Relaxed structures: Ca2Pt7GaP3

In Ca2Pt7GaP3, one P atom in 12 (4-fold site) was replaced by S, Se or Sb. All runs used one cell of 52 atoms, in which the atoms and the lattice relaxed.

Ca2Pt7GaP3 (F222), relaxed in r2SCAN:
{"group": "F222", "cell": {"a": 5.663, "b": 5.666, "c": 27.151}, "sites": [["Ca", "8g", 0, 0, 0.3334], ["Ga", "4b", 0, 0, 0.5], ["P", "4c", 0.25, 0.25, 0.25], ["P", "8g", 0, 0, 0.1223], ["Pt", "4a", 0, 0, 0], ["Pt", "8g", 0, 0, 0.2062], ["Pt", "8h", 0.25, 0.25, 0.0722], ["Pt", "8h", 0.25, 0.25, 0.5746]]}

Ca2Pt7GaP3 (started in F222), relaxed in PBEsol (doubtful: it relaxed to a cell whose proportions differ from the given one's by over 8%):
{"group": "C2", "cell": {"a": 5.633, "b": 5.631, "c": 13.796, "beta": 101.78}, "sites": [["Ca", "4c", 0.1664, 0.5, 0.3329], ["Ga", "2a", 0, 0.5, 0], ["P", "2b", 0, 0.25, 0.5], ["P", "4c", 0.1226, 0, 0.2454], ["Pt", "2a", 0, 0.0001, 0], ["Pt", "4c", 0.1756, 0.75, 0.8512], ["Pt", "4c", 0.1776, 0.25, 0.8551], ["Pt", "4c", 0.2068, 0.9999, 0.4136]]}

Ca2Pt7GaP3 (F222), relaxed in HSE06:
{"group": "F222", "cell": {"a": 5.655, "b": 5.659, "c": 27.084}, "sites": [["Ca", "8g", 0, 0, 0.1672], ["Ga", "4a", 0, 0, 0], ["P", "4d", 0.25, 0.25, 0.75], ["P", "8g", 0, 0, 0.3778], ["Pt", "4b", 0, 0, 0.5], ["Pt", "8g", 0, 0, 0.2938], ["Pt", "8h", 0.25, 0.25, 0.0747], ["Pt", "8h", 0.25, 0.25, 0.5725]]}

S substituting for P (4-fold site) in Ca2Pt7GaP3 (F222), 1 in 12, relaxed in r2SCAN:
52
Lattice="-0.0017 -8.0079 0.0002 8.0079 0.0017 -0.0002 -2.0027 -2.0027 13.6113" pbc="T T T"
Pt 7.99 -7.985 0
Ga 2.003 -6.008 0
Ga 6.002 -6.008 0
Pt 0.021 -4.026 0
Pt 3.982 -3.987 0
Ga 2.005 -1.999 0
Ga 6.001 -1.996 0
Pt 4.02 -0.015 0
Pt 6.006 -4 1.949
Pt 1.999 -8.009 1.954
Pt 6.005 -8.007 1.977
Pt 0 -6.009 2.038
Pt 4.002 -6.009 2.014
Pt 2.001 -4.001 1.981
Pt 0.001 -1.998 2.016
Pt 4.003 -1.997 2.035
P -0.002 -8.011 3.332
P 4.002 -8.003 3.33
P -0.004 -4 3.305
P 4.006 -4.007 3.303
Ca 1.998 -6.003 4.526
Ca 6.009 -6.001 4.536
Ca 2.006 -2.004 4.527
Ca 6.002 -2.005 4.536
Pt -0.001 -8.014 5.614
Pt 4.002 -8.002 5.612
Pt 0.035 -3.997 5.57
Pt 3.968 -4.01 5.568
P 2.001 -8.008 6.806
P 6.004 -8.008 6.795
P 2.002 -4.004 6.816
S 6.005 -4.003 6.806
Pt 2.007 -6.006 7.998
Pt 5.998 -6.041 8.041
Pt 1.996 -2.002 7.999
Pt 6.012 -1.966 8.043
Ca -0.005 -8.005 9.085
Ca 4.004 -8.012 9.085
Ca -0.005 -4.009 9.076
Ca 4.007 -4 9.075
P 2.003 -6.005 10.28
P 6.001 -6.002 10.307
P 1.997 -2.002 10.281
P 6.009 -2.004 10.308
Pt 6.002 -8.007 11.63
Pt 0.002 -6.008 11.574
Pt 3.998 -6.007 11.596
Pt 2.002 -4.004 11.634
Pt 0.003 -2.002 11.597
Pt 3.999 -2.001 11.576
Pt 2.001 -8.007 11.658
Pt 6.002 -4.004 11.662

S substituting for P (4-fold site) in Ca2Pt7GaP3 (F222), 1 in 12, relaxed in PBEsol (doubtful: it relaxed to a cell whose proportions differ from the given one's by over 8%):
52
Lattice="-0.0023 -7.9626 0.0003 7.9626 0.0023 -0.0003 -1.9917 -1.9917 13.5302" pbc="T T T"
Ga 1.99 -5.973 0
Ga 5.968 -5.972 0.001
Pt 0.016 -3.998 0
Pt 3.963 -3.969 0.002
Ga 1.992 -1.988 -0.001
Ga 5.969 -1.986 0
Pt 3.991 -0.009 0
Pt 1.988 -7.963 1.954
Pt 5.97 -7.962 1.967
Pt 0 -5.975 2.021
Pt 3.979 -5.974 2.003
Pt 1.989 -3.979 1.977
Pt 5.971 -3.977 1.951
Pt 0.001 -1.987 2.002
Pt 3.98 -1.986 2.017
P -0.003 -7.965 3.321
P 3.979 -7.959 3.32
P -0.004 -3.979 3.301
P 3.983 -3.983 3.301
Ca 1.987 -5.969 4.499
Ca 5.973 -5.969 4.503
Ca 1.993 -1.993 4.499
Ca 5.969 -1.99 4.503
Pt -0.002 -7.968 5.597
Pt 3.98 -7.958 5.596
Pt 0.022 -3.976 5.567
Pt 3.958 -3.984 5.566
P 1.989 -7.963 6.765
P 5.97 -7.962 6.759
P 1.99 -3.981 6.771
S 5.971 -3.98 6.765
Pt 1.993 -5.972 7.934
Pt 1.986 -1.991 7.934
Pt 5.965 -5.994 7.963
Pt 5.975 -1.967 7.964
Ca -0.006 -7.961 9.031
Ca 3.981 -7.965 9.031
Ca -0.003 -3.985 9.027
Ca 3.98 -3.978 9.027
P 1.991 -5.971 10.209
P 5.967 -5.968 10.229
P 1.987 -1.991 10.21
P 5.974 -1.992 10.229
Pt 0.001 -5.974 11.51
Pt 3.976 -5.973 11.528
Pt 0.002 -1.991 11.527
Pt 3.977 -1.989 11.512
Pt 1.989 -7.962 11.577
Pt 5.967 -7.961 11.553
Pt 1.99 -3.982 11.563
Pt 5.968 -3.981 11.579
Pt 5.958 -9.935 13.529

S substituting for P (4-fold site) in Ca2Pt7GaP3 (F222), 1 in 12, relaxed in HSE06:
52
Lattice="-0.0013 -7.9983 0.0002 7.9983 0.0013 -0.0002 -2.0003 -2.0003 13.5746" pbc="T T T"
Pt 7.983 -7.982 0
Ga 2 -6 0
Ga 5.995 -6.002 0
Pt 0.014 -4.014 0
Pt 3.984 -3.984 0
Ga 2.003 -1.997 0
Ga 5.993 -1.993 0
Pt 4.013 -0.013 0
Pt 1.997 -7.999 1.957
Pt 5.998 -7.997 1.976
Pt 0.001 -6.002 2.034
Pt 3.997 -6.002 2.012
Pt 1.998 -3.997 1.977
Pt 5.999 -3.996 1.957
Pt 0.001 -1.995 2.015
Pt 3.998 -1.995 2.032
P -0.001 -8.001 3.319
P 3.998 -7.994 3.318
P -0.001 -3.996 3.291
P 3.999 -4.003 3.289
Ca 1.995 -5.995 4.529
Ca 6.002 -5.993 4.54
Ca 2.003 -2.002 4.529
Ca 5.995 -2.003 4.54
Pt 0 -8.004 5.599
Pt 3.997 -7.993 5.597
Pt 0.031 -3.993 5.556
Pt 3.968 -4.004 5.554
P 1.998 -7.999 6.787
P 5.997 -7.998 6.775
P 2 -3.999 6.799
S 5.998 -3.999 6.787
Pt 2.004 -6 7.976
Pt 5.991 -6.03 8.019
Pt 1.994 -1.999 7.977
Pt 6.004 -1.968 8.021
Ca -0.005 -7.995 9.046
Ca 4 -8.002 9.045
Ca -0.005 -4.004 9.034
Ca 4.002 -3.995 9.034
P 2.001 -5.999 10.255
P 5.994 -5.998 10.283
P 1.995 -1.999 10.257
P 6.002 -2 10.285
Pt 0.002 -6.001 11.541
Pt 3.995 -1.999 11.543
Pt 1.999 -7.997 11.618
Pt 5.995 -7.997 11.598
Pt 3.994 -6 11.56
Pt 1.999 -4 11.598
Pt 5.995 -4 11.618
Pt 0.003 -1.999 11.563

Se substituting for P (4-fold site) in Ca2Pt7GaP3 (F222), 1 in 12, relaxed in r2SCAN:
52
Lattice="-0.0012 -8.015 0.0001 8.015 0.0012 -0.0001 -2.0043 -2.0043 13.6984" pbc="T T T"
Ga 2.012 -6.02 0
Ga 6.001 -6.015 -0.001
Pt 7.994 -3.986 0
Ga 2.008 -1.994 0.001
Ga 6.005 -1.997 0
Pt 4.019 -0.011 0
Pt 8.002 -0.018 0.01
Pt 2.002 -4.01 1.929
Pt 2.001 -8.012 1.967
Pt 6.01 -8.01 1.981
Pt 0.002 -6.018 2.018
Pt 4.004 -6.017 2.014
Pt 6.011 -4.009 1.965
Pt 0.002 -1.997 2.039
Pt 4.005 -1.996 2.029
P -0.001 -8.013 3.348
P 4.005 -8.014 3.343
P 0.008 -4.011 3.285
P 3.998 -4.008 3.28
Ca 2.004 -6.024 4.532
Ca 6.009 -6.014 4.529
Ca 2.002 -1.991 4.536
Ca 6.012 -2 4.533
Pt 0.094 -4.014 5.53
Pt 3.912 -4.009 5.525
Pt -0.001 -8.011 5.637
Pt 4.006 -8.014 5.634
P 2.003 -8.015 6.849
P 6.009 -8.015 6.828
Se 6.01 -4.006 6.849
P 2.004 -4.007 6.87
Pt 1.999 -6.012 8.061
Pt 2.002 -2.003 8.065
Pt 6.017 -6.105 8.168
Pt 6.013 -1.909 8.173
Ca 0.011 -8.017 9.167
Ca 3.994 -8.013 9.162
Ca 0.003 -4.007 9.169
Ca 4.004 -4.008 9.165
P 2 -6.011 10.351
P 6.014 -6.019 10.414
P 2.003 -2.002 10.355
P 6.012 -1.994 10.418
Pt 1.999 -8.014 11.732
Pt 0.006 -6.014 11.681
Pt 4 -6.013 11.66
Pt 1.999 -4.007 11.717
Pt 6.013 -4.007 11.733
Pt 0.006 -2.002 11.685
Pt 4 -2.002 11.67
Pt 6.012 -8.013 11.769
Pt 2.022 -5.998 13.689

Se substituting for P (4-fold site) in Ca2Pt7GaP3 (F222), 1 in 12, relaxed in PBEsol (doubtful: it relaxed to a cell whose proportions differ from the given one's by over 8%):
52
Lattice="-0.0019 -7.9693 0.0001 7.9693 0.0019 -0.0001 -1.993 -1.993 13.6247" pbc="T T T"
Ga 1.999 -5.984 0
Ga 5.968 -5.979 0.001
Pt 7.947 -3.962 0
Ga 1.996 -1.984 -0.001
Ga 5.972 -1.986 0
Pt 3.991 -0.006 0
Pt 7.961 -0.019 0.008
Pt 1.99 -3.985 1.927
Pt 1.99 -7.967 1.966
Pt 5.975 -7.965 1.974
Pt 0.002 -5.984 2.001
Pt 3.98 -5.983 2.004
Pt 5.976 -3.984 1.964
Pt 0.003 -1.986 2.025
Pt 3.982 -1.985 2.012
P -0.002 -7.966 3.338
P 3.982 -7.969 3.335
P 0.008 -3.989 3.28
P 3.974 -3.984 3.276
Ca 1.994 -5.989 4.504
Ca 5.973 -5.981 4.5
Ca 1.99 -1.98 4.509
Ca 5.979 -1.986 4.504
Pt 0.087 -3.993 5.525
Pt 3.896 -3.984 5.521
Pt -0.001 -7.963 5.622
Pt 3.982 -7.969 5.619
P 1.991 -7.97 6.812
P 5.975 -7.969 6.792
P 1.992 -3.984 6.832
Se 5.975 -3.983 6.812
Pt 1.985 -5.978 8.003
Pt 1.993 -1.991 8.006
Pt 5.984 -6.064 8.1
Pt 5.976 -1.903 8.104
Ca 0.01 -7.972 9.12
Ca 3.971 -7.966 9.116
Ca 0.004 -3.983 9.124
Ca 3.979 -3.986 9.121
P 1.987 -5.977 10.287
P 5.98 -5.985 10.344
P 1.992 -1.991 10.29
P 5.977 -1.981 10.348
Pt 0.005 -5.98 11.624
Pt 3.977 -5.979 11.6
Pt 0.006 -1.99 11.621
Pt 3.977 -1.989 11.612
Pt 1.989 -7.968 11.659
Pt 5.976 -7.967 11.697
Pt 1.989 -3.984 11.651
Pt 5.977 -3.984 11.66
Pt 2.011 -5.969 13.616

Se substituting for P (4-fold site) in Ca2Pt7GaP3 (F222), 1 in 12, relaxed in HSE06:
52
Lattice="-0.0007 -8.0045 0.0004 8.0045 0.0007 -0.0004 -2.002 -2.002 13.6653" pbc="T T T"
Ga 2.009 -6.012 0
Pt 7.989 -3.986 0
Ga 2.006 -1.992 0.002
Ga 5.998 -1.995 0
Pt 4.013 -0.01 0
Pt 7.992 -0.014 0.009
Pt 2 -4.005 1.935
Pt 1.999 -8.001 1.968
Pt 6.003 -7.999 1.984
Pt 0.001 -6.009 2.018
Pt 4 -6.009 2.013
Pt 6.003 -4.005 1.965
Pt 0.001 -1.995 2.034
Pt 4.001 -1.995 2.025
P 0.001 -8.003 3.337
P 3.999 -8.006 3.332
P 0.01 -4.004 3.274
P 3.991 -4.001 3.268
Ca 2.002 -6.015 4.538
Ca 6.001 -6.008 4.537
Ca 1.999 -1.99 4.541
Ca 6.005 -1.997 4.539
Pt 0.087 -4.008 5.518
Pt 3.915 -4.002 5.513
Pt 0.002 -8.002 5.624
Pt 3.999 -8.005 5.62
P 2 -8.005 6.833
P 6.002 -8.006 6.812
Se 6.003 -4.002 6.832
P 2.002 -4.002 6.853
Pt 1.997 -6.006 8.042
Pt 2.001 -1.999 8.045
Pt 6.008 -6.091 8.148
Pt 6.003 -1.914 8.152
Ca 0.01 -8.007 9.128
Ca 3.99 -8.003 9.125
Ca 0.004 -4.002 9.128
Ca 3.997 -4.004 9.126
P 1.999 -6.005 10.329
P 2.002 -1.999 10.333
P 6.004 -6.014 10.392
P 6.002 -1.991 10.397
Pt 0.005 -6.006 11.648
Pt 3.995 -6.005 11.631
Pt 3.995 -2.001 11.64
Pt 1.996 -8.004 11.698
Pt 6.005 -8.004 11.73
Pt 1.995 -4.003 11.682
Pt 6.006 -4.003 11.7
Pt 0.005 -2 11.652
Ga 3.992 -8.01 13.663
Pt 2.015 -5.991 13.656

Sb substituting for P (4-fold site) in Ca2Pt7GaP3 (F222), 1 in 12, relaxed in r2SCAN:
52
Lattice="0.0009 -8.0244 0.0005 8.0244 -0.0009 -0.0005 -2.0067 -2.0067 13.8031" pbc="T T T"
Pt 4.007 -8.018 0
Ga 2.027 -6.039 0
Ga 6.007 -6.018 0
Pt 7.951 -3.939 0
Ga 2.005 -1.994 0
Ga 6.01 -1.998 0
Pt 0.005 -0.067 0.017
Pt 2.003 -4.025 1.861
Pt 2.005 -8.016 1.984
Pt 6.019 -8.017 1.971
Pt 0 -6.025 1.991
Pt 4.01 -6.026 2.025
Pt 6.017 -4.022 1.988
Pt 4.008 -2.002 2.013
Pt 0.003 -2.001 2.059
P 4.008 -8.032 3.348
P 0.02 -4.022 3.279
P 3.989 -4.009 3.273
P 0.004 -8.02 3.355
Ca 2.014 -6.067 4.539
Ca 6.014 -6.046 4.492
Ca 1.997 -1.961 4.548
Ca 6.022 -1.981 4.496
Pt 0.158 -4.032 5.528
Pt 3.856 -4.007 5.523
Pt 4.01 -8.032 5.649
Pt 0.002 -8.011 5.654
P 2.007 -8.025 6.902
P 6.017 -8.027 6.856
P 2.007 -4.011 6.947
Sb 6.018 -4.013 6.901
Pt 1.993 -6.021 8.15
Pt 2.013 -2.004 8.154
Pt 6.038 -6.177 8.275
Pt 6.012 -1.851 8.279
Ca 0.049 -8.033 9.264
Ca 3.967 -8.016 9.255
Ca 0.027 -4.008 9.311
Ca 3.986 -4.017 9.307
P 2.002 -6.023 10.449
P 6.028 -6.04 10.524
P 2.013 -2.002 10.455
P 6.014 -1.984 10.53
Pt 4.007 -6.022 11.745
Pt 1.998 -8.024 11.819
Pt 0.007 -6.019 11.812
Pt 1.998 -4.013 11.832
Pt 6.027 -4.012 11.814
Pt 0.006 -2.004 11.778
Pt 4.007 -2.003 11.789
Pt 6.031 -8.023 11.942
Pt 2.073 -6.025 13.786

Sb substituting for P (4-fold site) in Ca2Pt7GaP3 (F222), 1 in 12, relaxed in PBEsol (doubtful: it relaxed to a cell whose proportions differ from the given one's by over 8%):
52
Lattice="0.0008 -7.9739 -0.0002 7.9739 -0.0008 0.0002 -1.993 -1.993 13.7437" pbc="T T T"
Pt 3.985 -7.971 0
Ga 2.01 -5.997 0
Ga 5.971 -5.983 0.002
Pt 7.91 -3.923 0
Ga 5.971 -1.985 0
Pt 0.002 -0.06 0.016
Pt 1.991 -3.995 1.868
Pt 1.993 -7.969 1.976
Pt 5.981 -7.969 1.971
Pt 0.002 -5.988 1.977
Pt 3.985 -5.989 2.01
Pt 5.979 -3.993 1.98
Pt 0.003 -1.987 2.043
Pt 3.983 -1.988 2.002
P 0.004 -7.967 3.348
P 3.983 -7.98 3.342
P 0.02 -3.998 3.269
P 3.964 -3.984 3.264
Ca 2.002 -6.03 4.509
Ca 5.975 -6.006 4.467
Ca 5.986 -1.97 4.473
Ca 1.984 -1.947 4.52
Pt 0.161 -4.009 5.514
Pt 3.828 -3.982 5.51
Pt 0.004 -7.958 5.643
Pt 3.983 -7.981 5.637
P 5.979 -7.975 6.821
P 1.994 -7.974 6.872
P 1.995 -3.985 6.923
Sb 5.981 -3.987 6.872
Pt 1.978 -5.983 8.101
Pt 2.001 -1.989 8.106
Pt 6.004 -6.142 8.23
Pt 5.975 -1.834 8.234
Ca 0.051 -7.982 9.235
Ca 3.941 -7.964 9.224
Ca 0.025 -3.981 9.277
Ca 3.964 -3.992 9.271
P 1.988 -5.984 10.395
P 2 -1.988 10.401
P 5.993 -6.001 10.474
P 5.978 -1.971 10.48
Pt 3.982 -5.984 11.701
Pt 0.008 -1.99 11.734
Pt 3.981 -1.989 11.742
Pt 1.989 -7.972 11.767
Pt 0.009 -5.981 11.766
Pt 1.989 -3.987 11.772
Pt 5.987 -3.986 11.764
Pt 5.99 -7.972 11.876
Pt 2.054 -5.982 13.728
Ga 0.002 -3.977 13.741

Sb substituting for P (4-fold site) in Ca2Pt7GaP3 (F222), 1 in 12, relaxed in HSE06:
52
Lattice="0 -8.0159 0.0002 8.0159 0 -0.0002 -2.0044 -2.0044 13.7626" pbc="T T T"
Ga 2.018 -6.026 0
Pt 7.964 -3.956 0
Ga 2.005 -1.994 0.002
Ga 6.005 -1.997 0
Pt 4.017 -0.009 0
Pt 8.005 -0.047 0.016
Pt 2.002 -4.02 1.879
Pt 2.003 -8.007 1.975
Pt 6.011 -8.007 1.982
Pt 0 -6.018 1.999
Pt 4.005 -6.019 2.011
Pt 6.01 -4.018 1.972
Pt 0.002 -1.999 2.044
Pt 4.003 -1.999 2.021
P 0.006 -8.016 3.341
P 4 -8.02 3.335
P 0.016 -4.013 3.265
P 3.989 -4.008 3.259
Ca 2.006 -6.06 4.543
Ca 6.01 -6.043 4.495
Ca 6.013 -1.974 4.498
Ca 1.999 -1.959 4.551
Pt 0.15 -4.021 5.51
Pt 3.859 -4.009 5.504
Pt 0.002 -8.008 5.638
Pt 4.004 -8.017 5.632
P 6.01 -8.018 6.841
P 2.004 -8.016 6.881
P 2.005 -4.006 6.922
Sb 6.011 -4.008 6.881
Pt 1.996 -6.014 8.124
Pt 2.005 -2.001 8.13
Pt 6.024 -6.162 8.252
Pt 6.013 -1.856 8.258
Ca 0.048 -8.018 9.22
Ca 3.963 -8.012 9.212
Ca 0.031 -4.006 9.268
Ca 3.977 -4.01 9.264
P 2.004 -6.019 10.422
P 2.007 -1.996 10.428
P 6.016 -6.029 10.498
P 6.011 -1.985 10.504
Pt 4.003 -6.015 11.718
Pt 4.003 -2 11.741
Pt 1.994 -8.015 11.788
Pt 0.006 -6.013 11.764
Pt 1.995 -4.007 11.78
Pt 6.021 -4.007 11.79
Pt 0.006 -2.002 11.751
Pt 6.024 -8.014 11.884
Pt 2.05 -6.002 13.746
Ga 3.998 -8.018 13.761
